Relaxed surfaces of N8Sc5V2LiMg (P3m1)

Miller indices refer to the conventional cell with roughly a = 3.1 Å, c = 20.6 Å. A slab's termination, or an adsorbate's site, needn't be the most stable one. Unless it was free, the lattice is the bulk crystal's, which may come from another functional.

A (0001) slab (2 Li, 2 Mg, 16 N, 10 Sc and 4 V atoms), relaxed in PBEsol with the first 16 atoms held:
34
Lattice="3.1029 0 0 0 5.3776 0 0 0 33.8661" pbc="T T F"
V 0 0.005 12.126
V 1.551 2.694 12.126
N 0 1.797 13.237
N 1.551 4.486 13.237
Sc 1.551 0.901 14.541
Sc 0 3.59 14.541
N 0 0.005 15.827
N 1.551 2.694 15.827
Sc 0 1.797 17.133
Sc 1.551 4.486 17.133
N 1.551 0.901 18.424
N 0 3.59 18.424
Sc 0 0.005 19.728
Sc 1.551 2.693 19.728
N 0 1.797 21.023
N 1.551 4.486 21.023
Mg 1.551 0.9 7.37
Mg 0 3.589 7.37
N 0 0.004 8.412
N 1.551 2.693 8.412
Sc 0 1.797 9.721
Sc 1.551 4.485 9.721
N 1.551 0.901 11.012
N 0 3.589 11.012
Sc 1.551 0.907 22.309
Sc 0 3.596 22.309
N 0 0.004 23.623
N 1.551 2.693 23.623
V 0 1.715 24.737
V 1.551 4.404 24.737
N 1.551 0.94 25.829
N 0 3.628 25.829
Li 0 0.03 26.676
Li 1.551 2.718 26.676
